Relaxed structures from a DFT study of amorphous Ru35Si65; melt-quenched

They can include metastable forms, forms that only their symmetry keeps from distorting, and reference structures, such as a clean host or a free molecule. Many lattices were held, and may come from another functional. Learned potentials proposed many of the starting structures, and made any amorphous part.

A cell of the glass (49 Ru and 91 Si atoms), relaxed in PBEsol with its volume free:
140
Lattice="12.522 0 0 0 12.522 0 0 0 12.522" pbc="T T T"
Si 7.114 8.213 0.087
Ru 12.426 2.432 0.158
Si 1.482 4.461 0.161
Si 4.467 0.345 0.293
Ru 10.193 6.38 0.26
Ru 3.54 9.749 0.374
Si 9.881 2.079 0.543
Si 0.656 9.883 0.456
Si 3.237 6.178 0.705
Si 5.686 10.659 0.672
Si 2.139 11.897 0.87
Ru 7.444 5.943 0.991
Ru 10.791 10.443 1.016
Ru 7.897 9.989 1.423
Si 5.848 4.236 1.494
Si 9.827 8.362 1.496
Si 1.719 2.011 1.646
Ru 3.45 3.979 1.699
Si 9.473 4.56 1.651
Si 12.127 6.412 1.746
Ru 5.621 1.911 1.776
Si 4.273 8.077 1.765
Si 11.988 0.075 1.89
Ru 1.621 8.146 1.879
Si 11.272 3.15 2.307
Ru 4.246 11.675 2.377
Ru 0.807 4.204 2.485
Si 9.418 11.574 2.504
Si 7.686 1.346 2.625
Si 7.313 7.77 2.554
Si 2.377 10.283 2.781
Si 11.953 9.589 2.864
Ru 10.031 1.263 2.994
Si 6.013 10.017 3.031
Ru 1.592 0.025 3.127
Si 3.601 1.467 3.053
Si 4.517 5.721 3.122
Ru 9.441 6.589 3.089
Si 7.55 4.866 3.262
Si 1.525 6.226 3.419
Si 6.1 12.318 3.804
Ru 5.236 7.901 3.919
Si 11.544 5.215 3.95
Ru 12.021 7.553 4.04
Si 5.343 3.259 4.087
Si 2.857 8.249 4.075
Si 8.821 2.986 4.189
Si 9.472 8.677 4.184
Si 12.212 1.174 4.318
Ru 8.059 10.667 4.273
Ru 3.067 4.317 4.486
Si 0.728 3.306 4.707
Si 0.529 11.204 4.779
Si 10.045 12.212 4.915
Ru 3.753 12.44 4.957
Ru 7.981 0.916 5.073
Ru 5.944 5.392 5.067
Si 8.116 6.517 5.213
Si 6.826 8.897 5.24
Ru 11.071 10.05 5.214
Si 3.175 2.195 5.452
Si 2.601 10.223 5.487
Si 5.624 1.402 5.581
Si 9.715 4.534 5.687
Ru 1.794 6.78 5.71
Si 10.666 6.912 5.898
Si 4.186 7.131 5.995
Si 1.79 0.525 6.349
Si 0.061 8.488 6.311
Si 11.128 2.486 6.397
Ru 12.03 4.792 6.421
Si 6.821 11.116 6.353
Si 2.011 4.612 6.527
Ru 8.83 8.471 6.536
Ru 4.765 9.639 6.505
Ru 11.845 0.054 6.57
Si 4.57 4.721 6.799
Si 8.461 2.463 6.904
Si 7.368 4.672 6.998
Si 9.082 0.119 7.225
Si 4.485 12.163 7.169
Si 10.479 10.473 7.484
Ru 6.652 0.679 7.59
Ru 2.078 8.923 7.566
Si 1.125 11.042 7.579
Si 6.701 8.858 7.711
Si 2.934 2.349 7.841
Si 0.787 6.403 7.885
Si 5.446 2.807 7.965
Ru 3.256 6.229 8.216
Ru 11.081 7.45 8.235
Si 8.722 6.718 8.25
Si 0.352 1.594 8.425
Ru 8.114 10.651 8.386
Si 11.315 3.917 8.548
Si 4.387 8.267 8.465
Ru 10.454 1.599 8.611
Ru 1.256 3.898 8.595
Si 3.493 10.506 8.614
Ru 2.436 0.208 8.746
Si 12.485 9.367 8.928
Si 9.4 8.835 9.296
Ru 12.034 11.703 9.259
Ru 7.524 5.129 9.43
Si 6.109 11.863 9.517
Si 5.356 6.067 9.62
Si 9.066 3.288 9.661
Si 9.598 12.047 9.65
Si 6.911 1.594 9.836
Si 3.248 4.414 9.91
Ru 0.934 7.559 10.026
Ru 7.069 8.169 9.982
Si 4.101 1.334 10.091
Ru 10.299 5.332 10.137
Si 0.139 5.305 10.243
Ru 5.339 3.345 10.316
Si 1.562 11.532 10.586
Si 3.116 6.703 10.724
Si 4.825 9.167 10.697
Ru 4.098 11.484 10.696
Si 1.301 2.963 10.799
Si 11.152 7.551 10.829
Si 7.591 10.389 10.782
Si 11.336 1.274 10.907
Ru 8.918 1.28 11.073
Si 2.141 9.315 11.054
Si 11.13 10.496 11.132
Si 8.412 6.526 11.208
Si 6.296 5.037 11.646
Ru 9.347 9.006 11.647
Ru 2.383 1.06 11.729
Ru 6.694 12.317 11.875
Ru 8.694 3.997 11.972
Ru 5.077 7.187 12.013
Si 11.107 4.266 12.083
Si 6.841 2.398 12.186
Si 3.918 2.921 12.197
Ru 12.512 12.118 12.155
Si 1.028 6.849 12.334
Si 9.049 11.755 12.37

A cell of the glass (49 Ru and 91 Si atoms), relaxed in PBEsol with its volume free:
140
Lattice="12.5353 0 0 0 12.5353 0 0 0 12.5353" pbc="T T T"
Si 3.066 11.918 0.033
Si 1.244 4.549 0.053
Si 7.934 5.984 0.319
Ru 2.743 2.669 0.377
Si 9.675 3.899 0.368
Si 4.925 4.004 0.399
Si 10.607 6.15 0.538
Si 7.879 1.33 0.653
Ru 4.474 10.059 0.68
Si 10.953 1.827 0.928
Si 5.644 7.654 0.879
Ru 5.543 1.669 1.007
Si 10.942 9.181 1.141
Si 2.482 6.436 1.435
Si 8.37 10.802 1.418
Si 1.231 1.06 1.461
Ru 8.108 8.252 1.469
Si 0.789 10.826 1.518
Ru 0.912 8.348 1.694
Ru 0.035 5.623 1.776
Ru 9.605 0.198 1.969
Si 6.773 4.097 2.124
Si 5.271 11.98 2.065
Ru 4.822 5.698 2.231
Si 6.283 9.711 2.158
Si 3.134 4.021 2.291
Si 2.951 9.342 2.264
Si 3.64 1.47 2.368
Ru 2.852 11.776 2.417
Ru 8.813 2.837 2.469
Ru 9.376 5.64 2.488
Si 11.079 3.93 2.719
Si 11.55 11.725 2.765
Ru 12.084 1.733 2.934
Si 7.123 6.459 2.945
Si 6.832 1.402 2.951
Ru 9.786 9.987 3.147
Si 0.858 3.747 3.172
Si 12.026 9.179 3.499
Ru 7.184 11.51 3.537
Ru 5.1 3.035 3.559
Si 9.382 7.745 3.634
Si 0.548 6.9 3.681
Si 4.691 7.664 3.766
Ru 6.957 8.58 4.034
Si 1.149 12.456 3.985
Si 8.856 0.649 4.05
Ru 2.411 8.315 4.331
Si 3.363 10.586 4.419
Si 7.926 3.817 4.506
Si 4.715 5.349 4.567
Si 2.757 3.288 4.714
Ru 3.422 0.847 4.827
Si 5.714 0.186 4.911
Si 11.271 0.791 4.866
Si 10.179 4.653 4.938
Ru 8.373 6.241 5.217
Ru 11.884 10.987 5.157
Ru 12.163 3.25 5.291
Si 9.473 10.891 5.451
Ru 9.482 2.271 5.57
Ru 12.245 8.082 5.613
Si 6.164 7.092 5.748
Si 1.448 9.955 5.846
Si 7.045 10.045 5.752
Si 1.326 1.531 5.886
Si 4.897 2.672 5.88
Ru 6.342 4.495 6.108
Si 12.07 5.739 6.07
Ru 4.703 9.308 6.132
Si 3.324 7.114 6.154
Ru 7.792 12.399 6.183
Si 9.78 7.82 6.309
Ru 3.488 4.767 6.5
Si 7.243 2.203 6.581
Si 3.705 11.453 6.559
Si 1.226 4.254 6.721
Si 11.056 9.685 7.024
Ru 11.937 0.861 7.111
Ru 5.128 0.724 7.305
Si 9.84 5.527 7.294
Si 1.287 7.967 7.427
Si 3.187 2.291 7.48
Si 11.051 3.088 7.468
Ru 8.658 9.839 7.626
Si 6.289 11.14 7.647
Si 9.352 0.937 7.685
Si 7.466 5.844 7.709
Si 0.236 11.266 7.759
Ru 5.159 6.927 7.923
Ru 8.697 3.479 7.988
Si 5.086 4.439 8.207
Ru 11.612 6.963 8.182
Ru 2.359 10.158 8.16
Si 2.701 6.187 8.457
Si 1.187 1.494 8.568
Si 4.701 9.278 8.582
Si 3.133 12.471 8.678
Si 7.113 8.223 8.833
Ru 2.024 3.785 8.931
Si 12.331 4.555 8.996
Si 6.94 2.122 9.07
Si 9.799 8.252 9.091
Si 11.101 0.099 9.183
Ru 11.245 10.111 9.364
Si 8.899 11.463 9.414
Ru 4.622 2.467 9.497
Si 5.481 0.006 9.617
Si 0.658 8.518 9.839
Si 10.3 3.13 9.852
Ru 6.705 10.42 9.858
Si 8.543 6.558 10.119
Ru 3.227 8.027 10.081
Si 8.174 4.307 10.202
Ru 0.971 6.165 10.325
Si 5.327 6.543 10.311
Si 1.476 10.967 10.297
Si 11.082 6.265 10.424
Ru 3.897 10.847 10.489
Si 5.808 4.212 10.712
Ru 2.298 0.695 10.791
Si 8.429 1.684 10.878
Si 0.837 2.609 10.947
Si 3.308 3.974 10.954
Ru 10.894 1.295 11.206
Si 5.154 8.978 11.247
Ru 7.107 7.751 11.436
Si 10.704 11.338 11.432
Si 4.456 1.427 11.545
Ru 11.613 4.252 11.549
Si 2.97 6.227 11.628
Ru 10.052 8.003 11.717
Si 8.356 9.666 11.788
Ru 8.477 11.999 11.823
Ru 0.012 9.895 11.932
Si 0.299 0.027 12.032
Si 2.412 9.086 12.129
Si 5.997 11.917 12.104
Si 0.032 7.387 12.193
Ru 7.445 3.564 12.408

A cell of the glass (49 Ru and 91 Si atoms), relaxed in PBEsol with its volume free:
140
Lattice="12.5691 0 0 0 12.5691 0 0 0 12.5691" pbc="T T T"
Ru 11.995 2.48 0.021
Si 1.31 4.099 0.224
Si 2.041 10.472 0.185
Si 11.27 11.086 0.254
Si 2.952 6.911 0.385
Si 3.617 0.455 0.897
Si 1.359 1.442 0.926
Si 6.823 4.247 0.898
Si 7.586 0.575 1
Ru 3.265 2.89 1.075
Si 10.193 1.16 1.181
Ru 9.15 5.059 1.188
Si 4.249 5.027 1.496
Ru 0.694 6.31 1.547
Si 10.713 6.832 1.504
Si 11.598 4.485 1.551
Si 7.157 6.422 1.745
Si 4.642 8.475 1.725
Ru 4.32 10.925 1.737
Ru 6.139 2.198 1.796
Si 12.197 8.67 1.829
Ru 2.082 8.864 1.757
Ru 7.32 10.858 1.759
Si 9.464 9.275 1.865
Si 8.652 2.783 2.231
Ru 1.633 11.833 2.302
Si 7.034 8.606 2.535
Si 11.802 11.58 2.467
Si 1.987 4.462 2.618
Si 5.778 0.036 2.885
Ru 3.253 6.642 2.969
Si 4.146 2.847 3.23
Ru 5.809 4.802 3.173
Si 11.566 2.989 3.288
Ru 9.056 7.325 3.255
Si 9.162 11.421 3.272
Si 0.612 1.165 3.432
Ru 10.659 0.736 3.492
Si 0.83 9.875 3.521
Si 8.349 4.985 3.606
Si 5.358 10.138 3.661
Ru 10.891 9.599 3.751
Si 0.79 6.811 3.857
Si 6.798 2.687 4.031
Si 3.232 11.648 4.018
Si 5.36 6.832 4.088
Si 2.738 8.541 4.391
Ru 9.425 2.964 4.557
Ru 1.202 3.368 4.6
Ru 7.113 11.424 4.683
Si 8.589 0.742 4.869
Si 4.12 1.178 4.943
Si 10.808 7.153 4.907
Ru 0.247 11.798 4.903
Si 2.609 5.498 5.041
Ru 6.694 8.526 4.956
Si 8.858 9.642 5.049
Ru 0.338 8.63 5.537
Ru 4.088 3.547 5.564
Si 11.65 3.587 5.563
Si 8.169 6.681 5.554
Ru 7.203 4.308 5.744
Si 1.178 1.425 5.837
Ru 0.014 5.757 5.82
Ru 4.248 9.978 5.802
Si 10.981 0.662 5.854
Ru 6.315 1.408 6.002
Si 11.028 10.604 6.015
Si 1.817 10.213 6.287
Ru 2.649 12.327 6.38
Si 9.385 4.291 6.489
Si 6.626 10.128 6.711
Si 2.061 3.788 6.806
Si 5.322 7.718 6.778
Si 4.97 12.19 6.79
Si 5.454 4.998 6.926
Si 7.687 12.377 7.043
Ru 10.066 6.504 7.122
Si 1.352 7.025 7.198
Ru 10.6 2.442 7.406
Ru 3.572 6.162 7.363
Si 11.386 8.579 7.415
Si 4.318 2.005 7.482
Si 9.285 9.73 7.48
Si 3.171 8.598 7.609
Ru 0.135 0.379 7.719
Ru 9.945 12.104 7.715
Si 6.8 2.918 7.759
Si 11.438 4.693 7.837
Si 7.816 5.614 7.844
Ru 7.589 8.024 7.774
Si 0.216 2.627 8.453
Ru 0.912 9.155 8.506
Si 1.844 11.365 8.454
Ru 1.157 4.915 8.633
Si 4.982 10.39 8.555
Ru 7.485 10.723 8.848
Si 11.704 10.88 8.846
Ru 4.86 3.972 8.953
Ru 3.921 12.469 8.951
Si 8.58 2.577 9.25
Si 10.011 7.607 9.193
Si 10.824 1.108 9.256
Ru 4.705 8.089 9.343
Si 0.344 7.106 9.521
Si 3.477 5.977 9.729
Si 6.78 6.906 9.693
Si 8.56 0.034 9.939
Si 1.241 0.719 9.895
Si 4.979 1.797 9.935
Si 8.81 4.839 9.969
Ru 11.155 5.651 9.99
Si 2.796 3.559 10.275
Si 6.107 12.205 10.316
Si 2.445 8.378 10.352
Si 0.123 3.712 10.601
Ru 8.448 8.518 10.572
Si 6.27 9.418 10.58
Si 9.94 10.394 10.559
Si 6.44 3.942 10.693
Si 0.117 9.954 10.964
Si 3.381 11.57 11.084
Ru 1.538 5.978 11.234
Ru 3.023 1.348 11.29
Ru 7.216 1.667 11.3
Si 11.167 0.596 11.431
Si 5.17 7.095 11.6
Ru 4.307 4.887 11.74
Ru 7.251 5.91 11.779
Si 9.607 6.697 11.771
Si 10.648 4.362 11.86
Ru 4.056 9.208 11.989
Ru 0.721 12.239 11.95
Si 5.056 2.508 12.206
Si 0.525 7.926 12.246
Ru 9.174 12.117 12.172
Si 9.038 2.864 12.345
Ru 10.811 8.781 12.373
Si 8.263 9.901 12.402
Si 5.77 10.975 12.41
